Relaxed surfaces of Ca3Zr2O7 (Cmc21)

Miller indices refer to the conventional cell with roughly a = 19.9 Å, b = 5.6 Å, c = 5.8 Å. A slab's termination, or an adsorbate's site, needn't be the most stable one. Unless it was free, the lattice is the bulk crystal's, which may come from another functional.

A (100) slab (12 Ca, 28 O and 8 Zr atoms), relaxed in r2SCAN:
48
Lattice="5.632 0 0 0 5.8007 0 0 0 32.8938" pbc="T T F"
O 4.785 0.307 7.547
O 0.847 3.207 7.547
Ca 4.375 2.534 7.735
Ca 1.257 5.435 7.735
O 2.477 1.127 9.043
O 3.155 4.027 9.043
Zr 1.428 2.875 9.465
Zr 4.204 5.776 9.465
O 5.285 1.816 9.892
O 0.347 4.717 9.892
Ca 1.355 0.295 11.505
O 2.009 2.655 11.498
Ca 4.277 3.195 11.505
O 3.623 5.555 11.498
O 5.325 1.76 13.062
O 0.307 4.66 13.062
Zr 1.412 2.887 13.509
Zr 4.22 5.787 13.509
O 2.52 1.164 13.941
O 3.112 4.065 13.941
Ca 4.266 2.565 15.319
Ca 1.366 5.465 15.319
O 4.794 0.259 15.482
O 0.838 3.16 15.482
O 1.978 0.259 17.412
O 3.654 3.16 17.412
Ca 1.45 2.565 17.575
Ca 4.182 5.465 17.575
O 5.336 1.164 18.953
O 0.296 4.065 18.953
Zr 4.228 2.887 19.384
Zr 1.404 5.787 19.384
O 2.509 1.76 19.831
O 3.123 4.66 19.831
Ca 4.171 0.295 21.389
O 4.825 2.655 21.396
Ca 1.461 3.195 21.389
O 0.807 5.555 21.396
O 2.469 1.816 23.002
O 3.163 4.717 23.002
Zr 4.244 2.875 23.429
Zr 1.388 5.776 23.429
O 5.293 1.127 23.851
O 0.339 4.027 23.851
Ca 1.559 2.534 25.159
Ca 4.073 5.435 25.159
O 1.969 0.307 25.346
O 3.663 3.207 25.346

A (110) slab (12 Ca, 28 O and 8 Zr atoms), relaxed in r2SCAN:
48
Lattice="5.8007 0 0 0 10.2951 0 0 0 26.6249" pbc="T T F"
O 3.749 6.236 7.892
O 0.306 4.235 8.276
Ca 2.541 4.394 8.266
O 0.405 8.021 8.613
Zr 5.504 6.052 8.731
Ca 2.63 7.873 9.11
O 3.781 9.908 9.052
Zr 5.527 9.538 9.823
O 1.736 5.873 9.971
O 3.203 3.284 10.087
Ca 2.637 1.038 10.395
O 0.289 1.082 10.507
Ca 5.574 3.334 10.488
O 4.754 5.674 10.543
O 1.687 8.976 10.966
Zr 2.909 4.936 11.4
O 4.746 8.675 11.449
Ca 0.4 6.897 11.921
O 1.241 4.068 12.265
O 3.294 0.59 12.512
O 2.721 6.691 12.581
Zr 2.916 8.825 12.615
O 4.141 3.933 12.799
Ca 5.637 0.236 12.851
Ca 2.736 2.357 13.774
O 1.241 8.955 13.826
Zr 0.015 4.062 14.01
O 5.621 6.197 14.044
O 0.394 2.003 14.113
O 4.141 8.82 14.36
Ca 3.3 5.99 14.704
O 1.846 4.212 15.176
Zr 0.009 7.952 15.225
O 4.587 3.911 15.659
O 3.189 1.511 16.117
O 1.854 7.214 16.082
Ca 2.674 9.553 16.136
Ca 5.537 1.554 16.23
O 0.302 9.604 16.538
O 4.637 7.015 16.654
Zr 2.627 3.349 16.802
Ca 5.531 5.015 17.515
O 0.881 2.98 17.573
Zr 2.604 6.836 17.894
O 3.305 4.867 18.012
O 3.206 8.653 18.349
Ca 5.441 8.493 18.359
O 0.849 6.652 18.732

A (010) slab (24 Ca, 56 O and 16 Zr atoms), relaxed in r2SCAN:
96
Lattice="5.8007 0 0 0 19.8049 0 0 0 25.6938" pbc="T T F"
O 3.781 1.961 7.77
O 4.785 8.141 7.78
O 4.785 11.664 7.78
O 3.781 17.844 7.77
O 0.36 0 7.929
O 3.159 5.915 8.207
O 3.159 13.89 8.207
Ca 5.542 6.078 8.299
Ca 5.542 13.727 8.299
Ca 2.626 0 8.378
Zr 5.526 1.863 8.616
Ca 2.622 3.759 8.624
Ca 0.141 9.902 8.565
O 2.43 9.902 8.593
Ca 2.622 16.046 8.624
Zr 5.526 17.941 8.616
O 0.258 3.844 8.727
Zr 3.07 7.872 8.692
Zr 3.07 11.932 8.692
O 0.258 15.961 8.727
O 1.104 7.433 9.661
O 1.104 12.372 9.661
O 1.691 1.636 9.816
O 1.691 18.169 9.816
O 4.753 1.573 10.428
O 4.753 18.232 10.428
O 3.922 7.685 10.494
O 3.922 12.12 10.494
O 3.233 3.976 10.797
O 3.233 15.829 10.797
O 5.615 9.902 10.891
Ca 5.545 3.75 11.29
Ca 5.545 16.055 11.29
Ca 0.373 0 11.402
Zr 2.885 2.021 11.434
Zr 0.06 7.865 11.38
Zr 0.06 11.94 11.38
Zr 2.885 17.784 11.434
Ca 2.619 6.037 11.51
Ca 2.619 13.768 11.51
Ca 3.303 9.902 11.674
O 0.236 5.869 11.935
O 0.236 13.936 11.935
O 2.704 0 12.058
O 1.756 8.309 12.535
O 1.756 11.495 12.535
O 1.249 2.529 12.594
O 1.249 17.276 12.594
O 4.149 2.529 13.1
O 4.149 17.276 13.1
O 4.656 8.309 13.159
O 4.656 11.495 13.159
O 5.605 0 13.636
O 3.137 5.869 13.758
O 3.137 13.936 13.758
Ca 0.403 9.902 14.02
Ca 5.52 6.037 14.184
Ca 5.52 13.768 14.184
Ca 3.273 0 14.292
Zr 5.785 2.021 14.26
Zr 2.96 7.865 14.314
Zr 2.96 11.94 14.314
Zr 5.785 17.784 14.26
Ca 2.644 3.75 14.404
Ca 2.644 16.055 14.404
O 2.715 9.902 14.802
O 0.333 3.976 14.897
O 0.333 15.829 14.897
O 1.021 7.685 15.2
O 1.021 12.12 15.2
O 1.852 1.573 15.266
O 1.852 18.232 15.266
O 4.591 1.636 15.878
O 4.591 18.169 15.878
O 4.005 7.433 16.033
O 4.005 12.372 16.033
O 3.158 3.844 16.967
Zr 0.169 7.872 17.001
Zr 0.169 11.932 17.001
O 3.158 15.961 16.967
Zr 2.625 1.863 17.078
Ca 5.523 3.759 17.07
Ca 3.041 9.902 17.129
O 5.331 9.902 17.101
Ca 5.523 16.046 17.07
Zr 2.625 17.941 17.078
Ca 5.526 0 17.316
Ca 2.642 6.078 17.395
Ca 2.642 13.727 17.395
O 0.258 5.915 17.487
O 0.258 13.89 17.487
O 3.261 0 17.764
O 0.88 1.961 17.924
O 1.885 8.141 17.914
O 1.885 11.664 17.914
O 0.88 17.844 17.924
